Relaxed surfaces of Cd2Ge2AsP3 (C2)

Miller indices refer to the conventional cell with roughly a = 12.5 Å, b = 5.8 Å, c = 5.9 Å, beta = 117.5°. A slab's termination, or an adsorbate's site, needn't be the most stable one. Unless it was free, the lattice is the bulk crystal's, which may come from another functional.

A (30-1) slab (5 As, 10 Cd, 10 Ge and 15 P atoms), relaxed in r2SCAN:
40
Lattice="5.7965 0 0 0 16.0583 0 0 0 22.6152" pbc="T T F"
P 1.343 10.636 6.916
P 1.746 6.396 7.104
As 1.178 14.391 7.08
P 1.465 2.046 7.409
Cd 0.364 4.374 7.612
Cd 0.306 8.407 7.633
Ge 0.252 12.308 7.842
Ge 0.143 0.278 7.99
Cd 2.711 10.27 9.138
As 4.06 4.289 9.212
Ge 2.658 6.323 9.194
P 4.136 0.322 9.333
Ge 2.771 2.248 9.339
P 4.161 8.138 9.32
Cd 2.74 14.227 9.319
P 4.362 12.261 9.402
Cd 5.735 4.19 11.24
P 1.305 6.356 11.161
Ge 5.569 8.156 11.198
P 1.502 2.135 11.308
As 1.148 10.165 11.308
Cd 5.735 0.081 11.376
Ge 5.569 12.173 11.417
P 1.305 13.973 11.454
P 4.362 8.068 13.213
Ge 2.771 2.023 13.276
P 4.136 3.949 13.282
Cd 2.74 6.102 13.296
P 4.161 12.191 13.295
Ge 2.658 14.006 13.421
As 4.06 16.04 13.403
Cd 2.711 10.06 13.477
Ge 0.143 3.993 14.625
Ge 0.252 8.021 14.773
Cd 0.306 11.922 14.983
Cd 0.364 15.955 15.003
P 1.465 2.225 15.206
As 1.178 5.938 15.535
P 1.746 13.933 15.511
P 1.343 9.693 15.699

A (30-1) slab with CO added as an adsorbate (10 As, 1 C, 20 Cd, 20 Ge, 1 O and 30 P atoms), relaxed in r2SCAN with the first 48 atoms held:
82
Lattice="11.593 0 0 0 16.0583 0 0 0 22.6152" pbc="T T F"
P 1.343 10.636 5.666
P 7.139 10.636 5.666
As 1.178 14.391 5.83
As 6.974 14.391 5.83
P 1.746 6.396 5.854
P 7.543 6.396 5.854
P 1.465 2.046 6.159
P 7.261 2.046 6.159
Cd 0.364 4.374 6.362
Cd 6.161 4.374 6.362
Cd 0.306 8.407 6.383
Cd 6.103 8.407 6.383
Ge 0.252 12.308 6.592
Ge 6.049 12.308 6.592
Ge 0.143 0.278 6.74
Ge 5.94 0.278 6.74
Ge 2.658 6.323 7.944
Ge 8.455 6.323 7.944
Cd 2.711 10.27 7.888
Cd 8.508 10.27 7.888
As 4.06 4.289 7.962
As 9.857 4.289 7.962
P 4.136 0.322 8.083
P 9.932 0.322 8.083
Ge 2.771 2.248 8.089
Ge 8.568 2.248 8.089
P 4.161 8.138 8.07
P 9.958 8.138 8.07
Cd 2.74 14.227 8.069
Cd 8.536 14.227 8.069
P 4.362 12.261 8.152
P 10.159 12.261 8.152
P 1.305 6.356 9.911
P 7.101 6.356 9.911
Ge 5.569 8.156 9.948
Ge 11.365 8.156 9.948
Cd 5.735 4.19 9.99
Cd 11.531 4.19 9.99
Cd 5.735 0.081 10.126
Cd 11.531 0.081 10.126
P 1.502 2.135 10.058
P 7.299 2.135 10.058
As 1.148 10.165 10.058
As 6.945 10.165 10.058
Ge 5.569 12.173 10.167
Ge 11.365 12.173 10.167
P 1.305 13.973 10.204
P 7.101 13.973 10.204
Ge 2.782 2.035 12.016
Ge 8.586 2.054 12.02
P 4.133 3.964 12.024
Cd 8.572 6.126 12.021
P 4.364 8.006 11.97
P 10.207 8.072 11.982
P 9.874 12.166 11.988
P 9.974 3.958 12.054
Cd 2.642 6.092 12.097
Cd 2.877 10.077 12.061
P 4.203 12.24 12.064
As 4.083 0.004 12.16
As 9.862 -0.001 12.16
Cd 8.492 9.946 12.22
Ge 2.682 14.045 12.153
Ge 8.439 14.036 12.162
Ge 0.183 4.025 13.438
Ge 5.933 3.992 13.367
Ge 6.047 7.998 13.541
Cd 0.119 12.361 13.672
Cd 6.148 11.917 13.751
Cd 0.386 16.033 13.75
Cd 6.188 15.977 13.768
P 1.526 2.246 13.964
P 7.279 2.24 13.951
P 0.98 9.773 13.96
Ge 10.972 7.788 14.19
As 6.983 5.923 14.284
As 1.117 5.972 14.295
P 7.57 13.943 14.266
P 1.821 14.02 14.292
P 7.126 9.679 14.469
C 1.853 9.907 15.381
O 2.462 9.999 16.358

A (30-1) slab with CO added as an adsorbate (10 As, 1 C, 20 Cd, 20 Ge, 1 O and 30 P atoms), relaxed in r2SCAN with the first 48 atoms held:
82
Lattice="11.593 0 0 0 16.0583 0 0 0 22.6152" pbc="T T F"
P 1.343 10.636 5.666
P 7.139 10.636 5.666
As 1.178 14.391 5.83
As 6.974 14.391 5.83
P 1.746 6.396 5.854
P 7.543 6.396 5.854
P 1.465 2.046 6.159
P 7.261 2.046 6.159
Cd 0.364 4.374 6.362
Cd 6.161 4.374 6.362
Cd 0.306 8.407 6.383
Cd 6.103 8.407 6.383
Ge 0.252 12.308 6.592
Ge 6.049 12.308 6.592
Ge 0.143 0.278 6.74
Ge 5.94 0.278 6.74
Ge 2.658 6.323 7.944
Ge 8.455 6.323 7.944
Cd 2.711 10.27 7.888
Cd 8.508 10.27 7.888
As 4.06 4.289 7.962
As 9.857 4.289 7.962
P 4.136 0.322 8.083
P 9.932 0.322 8.083
Ge 2.771 2.248 8.089
Ge 8.568 2.248 8.089
P 4.161 8.138 8.07
P 9.958 8.138 8.07
Cd 2.74 14.227 8.069
Cd 8.536 14.227 8.069
P 4.362 12.261 8.152
P 10.159 12.261 8.152
P 1.305 6.356 9.911
P 7.101 6.356 9.911
Ge 5.569 8.156 9.948
Ge 11.365 8.156 9.948
Cd 5.735 4.19 9.99
Cd 11.531 4.19 9.99
Cd 5.735 0.081 10.126
Cd 11.531 0.081 10.126
P 1.502 2.135 10.058
P 7.299 2.135 10.058
As 1.148 10.165 10.058
As 6.945 10.165 10.058
Ge 5.569 12.173 10.167
Ge 11.365 12.173 10.167
P 1.305 13.973 10.204
P 7.101 13.973 10.204
Ge 2.775 2.013 12.016
Ge 8.557 2.013 12.024
P 4.135 3.943 12.032
P 9.928 3.939 12.032
P 4.366 8.06 11.96
P 10.162 8.061 11.96
P 4.167 12.192 12.044
P 9.963 12.202 12.047
Cd 2.734 6.097 12.052
Cd 8.532 6.095 12.053
As 4.074 16.04 12.148
Cd 2.72 10.06 12.219
Cd 8.522 10.066 12.217
Ge 2.666 14.014 12.163
Ge 8.442 14.014 12.176
As 9.85 16.04 12.155
Ge 0.134 3.987 13.38
Ge 5.933 3.982 13.381
Ge 0.25 8.012 13.522
Ge 6.049 8.007 13.52
Cd 0.319 11.913 13.726
Cd 6.116 11.905 13.727
Cd 0.363 15.952 13.745
P 1.471 2.222 13.944
P 7.259 2.215 13.949
Cd 6.081 15.95 13.907
As 1.159 5.929 14.301
As 6.956 5.925 14.302
P 1.761 13.935 14.257
P 7.541 13.929 14.264
P 1.357 9.681 14.439
P 7.157 9.675 14.436
C 4.62 0.084 16.018
O 3.933 0.134 16.906

A (30-1) slab (10 As, 20 Cd, 20 Ge and 30 P atoms), relaxed in r2SCAN with the first 48 atoms held:
80
Lattice="11.593 0 0 0 16.0583 0 0 0 22.6152" pbc="T T F"
P 1.343 10.636 5.666
P 7.139 10.636 5.666
As 1.178 14.391 5.83
As 6.974 14.391 5.83
P 1.746 6.396 5.854
P 7.543 6.396 5.854
P 1.465 2.046 6.159
P 7.261 2.046 6.159
Cd 0.364 4.374 6.362
Cd 6.161 4.374 6.362
Cd 0.306 8.407 6.383
Cd 6.103 8.407 6.383
Ge 0.252 12.308 6.592
Ge 6.049 12.308 6.592
Ge 0.143 0.278 6.74
Ge 5.94 0.278 6.74
Ge 2.658 6.323 7.944
Ge 8.455 6.323 7.944
Cd 2.711 10.27 7.888
Cd 8.508 10.27 7.888
As 4.06 4.289 7.962
As 9.857 4.289 7.962
P 4.136 0.322 8.083
P 9.932 0.322 8.083
Ge 2.771 2.248 8.089
Ge 8.568 2.248 8.089
P 4.161 8.138 8.07
P 9.958 8.138 8.07
Cd 2.74 14.227 8.069
Cd 8.536 14.227 8.069
P 4.362 12.261 8.152
P 10.159 12.261 8.152
P 1.305 6.356 9.911
P 7.101 6.356 9.911
Ge 5.569 8.156 9.948
Ge 11.365 8.156 9.948
Cd 5.735 4.19 9.99
Cd 11.531 4.19 9.99
Cd 5.735 0.081 10.126
Cd 11.531 0.081 10.126
P 1.502 2.135 10.058
P 7.299 2.135 10.058
As 1.148 10.165 10.058
As 6.945 10.165 10.058
Ge 5.569 12.173 10.167
Ge 11.365 12.173 10.167
P 1.305 13.973 10.204
P 7.101 13.973 10.204
Ge 2.771 2.02 12.018
Ge 8.567 2.019 12.019
P 4.133 3.948 12.029
P 9.93 3.946 12.03
P 4.364 8.059 11.959
P 10.161 8.059 11.959
P 4.168 12.194 12.044
P 9.965 12.193 12.045
Cd 2.726 6.1 12.06
Cd 8.526 6.098 12.057
Cd 2.723 10.062 12.219
Cd 8.518 10.061 12.219
Ge 2.658 14.008 12.171
Ge 8.455 14.007 12.171
As 4.06 16.043 12.157
As 9.856 16.041 12.158
Ge 0.134 3.987 13.381
Ge 5.93 3.989 13.38
Ge 0.253 8.009 13.52
Ge 6.046 8.01 13.522
Cd 0.321 11.907 13.729
Cd 6.114 11.908 13.73
Cd 0.369 15.953 13.756
Cd 6.165 15.953 13.756
P 1.471 2.226 13.947
P 7.267 2.226 13.947
As 1.155 5.928 14.308
As 6.952 5.929 14.307
P 1.755 13.929 14.262
P 7.55 13.928 14.262
P 1.364 9.675 14.435
P 7.156 9.677 14.437

A (30-1) slab (10 As, 20 Cd, 20 Ge and 30 P atoms), relaxed in HSE06+D4 with the first 48 atoms held:
80
Lattice="11.593 0 0 0 16.0583 0 0 0 22.6152" pbc="T T F"
P 1.343 10.636 5.666
P 7.139 10.636 5.666
As 1.178 14.391 5.83
As 6.974 14.391 5.83
P 1.746 6.396 5.854
P 7.543 6.396 5.854
P 1.465 2.046 6.159
P 7.261 2.046 6.159
Cd 0.364 4.374 6.362
Cd 6.161 4.374 6.362
Cd 0.306 8.407 6.383
Cd 6.103 8.407 6.383
Ge 0.252 12.308 6.592
Ge 6.049 12.308 6.592
Ge 0.143 0.278 6.74
Ge 5.94 0.278 6.74
Ge 2.658 6.323 7.944
Ge 8.455 6.323 7.944
Cd 2.711 10.27 7.888
Cd 8.508 10.27 7.888
As 4.06 4.289 7.962
As 9.857 4.289 7.962
P 4.136 0.322 8.083
P 9.932 0.322 8.083
Ge 2.771 2.248 8.089
Ge 8.568 2.248 8.089
P 4.161 8.138 8.07
P 9.958 8.138 8.07
Cd 2.74 14.227 8.069
Cd 8.536 14.227 8.069
P 4.362 12.261 8.152
P 10.159 12.261 8.152
P 1.305 6.356 9.911
P 7.101 6.356 9.911
Ge 5.569 8.156 9.948
Ge 11.365 8.156 9.948
Cd 5.735 4.19 9.99
Cd 11.531 4.19 9.99
Cd 5.735 0.081 10.126
Cd 11.531 0.081 10.126
P 1.502 2.135 10.058
P 7.299 2.135 10.058
As 1.148 10.165 10.058
As 6.945 10.165 10.058
Ge 5.569 12.173 10.167
Ge 11.365 12.173 10.167
P 1.305 13.973 10.204
P 7.101 13.973 10.204
P 4.35 8.055 11.929
P 10.147 8.055 11.929
Ge 2.776 2.01 11.995
Ge 8.573 2.01 11.995
P 4.13 3.929 12.001
P 9.927 3.929 12.001
Cd 2.758 6.082 12.006
Cd 8.554 6.082 12.006
P 4.156 12.191 12.017
P 9.953 12.191 12.017
Ge 2.66 14.003 12.14
Ge 8.457 14.003 12.14
As 4.048 16.033 12.12
As 9.844 16.033 12.12
Cd 2.733 10.058 12.18
Cd 8.53 10.058 12.18
Ge 0.144 3.977 13.32
Ge 5.941 3.977 13.32
Ge 0.251 8.009 13.461
Ge 6.047 8.009 13.461
Cd 0.301 11.91 13.686
Cd 6.098 11.91 13.686
Cd 0.35 15.941 13.703
Cd 6.147 15.941 13.703
P 1.463 2.209 13.905
P 7.259 2.209 13.905
As 1.17 5.925 14.227
As 6.966 5.925 14.227
P 1.74 13.924 14.216
P 7.537 13.924 14.216
P 1.349 9.677 14.379
P 7.145 9.677 14.379

A (30-1) slab with CO added as an adsorbate (10 As, 1 C, 20 Cd, 20 Ge, 1 O and 30 P atoms), relaxed in HSE06+D4 with the first 48 atoms held:
82
Lattice="11.593 0 0 0 16.0583 0 0 0 22.6152" pbc="T T F"
P 1.343 10.636 5.666
P 7.139 10.636 5.666
As 1.178 14.391 5.83
As 6.974 14.391 5.83
P 1.746 6.396 5.854
P 7.543 6.396 5.854
P 1.465 2.046 6.159
P 7.261 2.046 6.159
Cd 0.364 4.374 6.362
Cd 6.161 4.374 6.362
Cd 0.306 8.407 6.383
Cd 6.103 8.407 6.383
Ge 0.252 12.308 6.592
Ge 6.049 12.308 6.592
Ge 0.143 0.278 6.74
Ge 5.94 0.278 6.74
Ge 2.658 6.323 7.944
Ge 8.455 6.323 7.944
Cd 2.711 10.27 7.888
Cd 8.508 10.27 7.888
As 4.06 4.289 7.962
As 9.857 4.289 7.962
P 4.136 0.322 8.083
P 9.932 0.322 8.083
Ge 2.771 2.248 8.089
Ge 8.568 2.248 8.089
P 4.161 8.138 8.07
P 9.958 8.138 8.07
Cd 2.74 14.227 8.069
Cd 8.536 14.227 8.069
P 4.362 12.261 8.152
P 10.159 12.261 8.152
P 1.305 6.356 9.911
P 7.101 6.356 9.911
Ge 5.569 8.156 9.948
Ge 11.365 8.156 9.948
Cd 5.735 4.19 9.99
Cd 11.531 4.19 9.99
Cd 5.735 0.081 10.126
Cd 11.531 0.081 10.126
P 1.502 2.135 10.058
P 7.299 2.135 10.058
As 1.148 10.165 10.058
As 6.945 10.165 10.058
Ge 5.569 12.173 10.167
Ge 11.365 12.173 10.167
P 1.305 13.973 10.204
P 7.101 13.973 10.204
P 4.352 8.003 11.94
Ge 2.787 2.028 11.989
Ge 8.59 2.043 11.993
P 9.966 3.939 12.026
P 4.125 3.954 11.998
Cd 8.597 6.109 11.971
P 10.201 8.06 11.95
Cd 2.89 10.078 12.021
P 4.196 12.239 12.039
P 9.87 12.166 11.961
Cd 2.657 6.085 12.061
Ge 2.683 14.04 12.123
Ge 8.443 14.031 12.131
As 9.85 16.048 12.125
As 4.07 16.054 12.125
Cd 8.519 9.945 12.174
Ge 5.941 3.983 13.309
Ge 0.184 4.006 13.384
Ge 6.052 7.993 13.479
Cd 0.121 12.345 13.628
Cd 6.143 11.912 13.706
Cd 0.371 16.021 13.697
Cd 6.171 15.963 13.715
P 1.52 2.227 13.92
P 7.27 2.223 13.904
P 0.965 9.757 13.863
As 6.996 5.917 14.21
As 1.115 5.956 14.234
Ge 10.97 7.772 14.153
P 7.56 13.938 14.22
P 1.81 14.014 14.246
P 7.131 9.672 14.402
C 1.871 9.895 15.265
O 2.5 9.989 16.219
